Relaxed surfaces of Mn2GaC (P63/mmc)

Miller indices refer to the conventional cell with roughly a = 2.9 Å, c = 12.3 Å. A slab's termination, or an adsorbate's site, needn't be the most stable one. Unless it was free, the lattice is the bulk crystal's, which may come from another functional.

A (0001) slab with H added as an adsorbate (C14Ga14HMn28, net moment 1.1 μB), relaxed in RPBE with the first 28 atoms held:
57
Lattice="-1.4591 7.5816 0 -7.2954 2.5272 0 0 0 24.8119" pbc="T T F"
Ga -2.918 1.685 5.767
Ga -7.295 4.212 5.767
Ga -4.377 4.212 5.767
Ga -1.459 4.212 5.767
Ga -5.836 6.739 5.767
Ga -2.918 6.739 5.767
Ga -7.295 9.266 5.767
Mn -1.459 0.842 7.983
Mn -5.836 3.37 7.983
Mn -2.918 3.37 7.983
Mn -7.295 5.897 7.983
Mn -4.377 5.897 7.983
Mn -1.459 5.897 7.983
Mn -5.836 8.424 7.983
C 0 0 9.048
C -4.377 2.527 9.048
C -1.459 2.527 9.048
C -5.836 5.054 9.048
C -2.918 5.054 9.048
C -7.295 7.582 9.048
C -4.377 7.582 9.048
Mn -2.918 1.685 10.105
Mn -7.295 4.212 10.105
Mn -4.377 4.212 10.105
Mn -1.459 4.212 10.105
Mn -5.836 6.739 10.105
Mn -2.918 6.739 10.105
Mn -7.295 9.266 10.105
Ga -1.459 0.842 12.213
Ga -5.851 3.363 12.204
Ga -2.905 3.36 12.204
Ga -7.289 5.896 12.214
Ga -4.375 5.913 12.204
Ga -1.463 5.892 12.214
Ga -5.839 8.43 12.214
Mn -2.906 1.675 14.314
Mn -7.31 4.206 14.314
Mn -4.377 4.212 14.252
Mn -1.459 4.204 14.304
Mn -5.829 6.744 14.304
Mn -2.916 6.755 14.314
Mn -7.303 9.27 14.304
C -7.293 2.53 15.432
C -4.377 2.518 15.361
C -1.463 2.528 15.432
C -5.845 5.059 15.361
C -2.91 5.06 15.361
C -7.295 7.582 15.407
C -4.376 7.578 15.432
Mn -5.793 3.397 16.393
Mn -2.963 3.393 16.393
Mn -4.375 5.846 16.393
Mn -7.292 5.897 16.416
Mn -1.461 5.894 16.416
Mn -5.838 8.427 16.416
Mn -1.459 0.842 16.45
H -4.377 4.212 17.366

A (0001) slab with N added as an adsorbate (C14Ga14Mn28N, net moment 24.6 μB), relaxed in RPBE with the first 28 atoms held:
57
Lattice="-1.4591 7.5816 0 -7.2954 2.5272 0 0 0 24.8119" pbc="T T F"
Ga -2.918 1.685 5.767
Ga -7.295 4.212 5.767
Ga -4.377 4.212 5.767
Ga -1.459 4.212 5.767
Ga -5.836 6.739 5.767
Ga -2.918 6.739 5.767
Ga -7.295 9.266 5.767
Mn -1.459 0.842 7.983
Mn -5.836 3.37 7.983
Mn -2.918 3.37 7.983
Mn -7.295 5.897 7.983
Mn -4.377 5.897 7.983
Mn -1.459 5.897 7.983
Mn -5.836 8.424 7.983
C 0 0 9.048
C -4.377 2.527 9.048
C -1.459 2.527 9.048
C -5.836 5.054 9.048
C -2.918 5.054 9.048
C -7.295 7.582 9.048
C -4.377 7.582 9.048
Mn -2.918 1.685 10.105
Mn -7.295 4.212 10.105
Mn -4.377 4.212 10.105
Mn -1.459 4.212 10.105
Mn -5.836 6.739 10.105
Mn -2.918 6.739 10.105
Mn -7.295 9.266 10.105
Ga -1.476 0.852 12.177
Ga -5.819 3.379 12.177
Ga -2.918 3.37 12.206
Ga -7.306 5.924 12.182
Ga -4.396 5.874 12.182
Ga -1.459 5.877 12.177
Ga -5.808 8.419 12.182
Mn -7.306 4.261 14.173
Mn -5.836 6.739 14.227
Mn -2.956 6.706 14.173
Mn -7.248 9.251 14.173
Mn -2.889 1.685 14.265
Mn -4.391 4.187 14.265
Mn -1.474 4.237 14.265
C 0 0 14.946
C -4.384 2.524 15.3
C -1.453 2.523 15.3
C -5.835 5.041 15.307
C -2.917 5.062 15.3
C -7.308 7.587 15.307
C -4.367 7.59 15.307
Mn -7.291 5.892 16.238
Mn -4.375 5.903 16.238
Mn -5.842 8.423 16.238
Mn -1.317 0.758 16.293
Mn -5.981 3.289 16.293
Mn -2.918 3.37 16.306
Mn -1.457 6.063 16.293
N 0 0 17.367
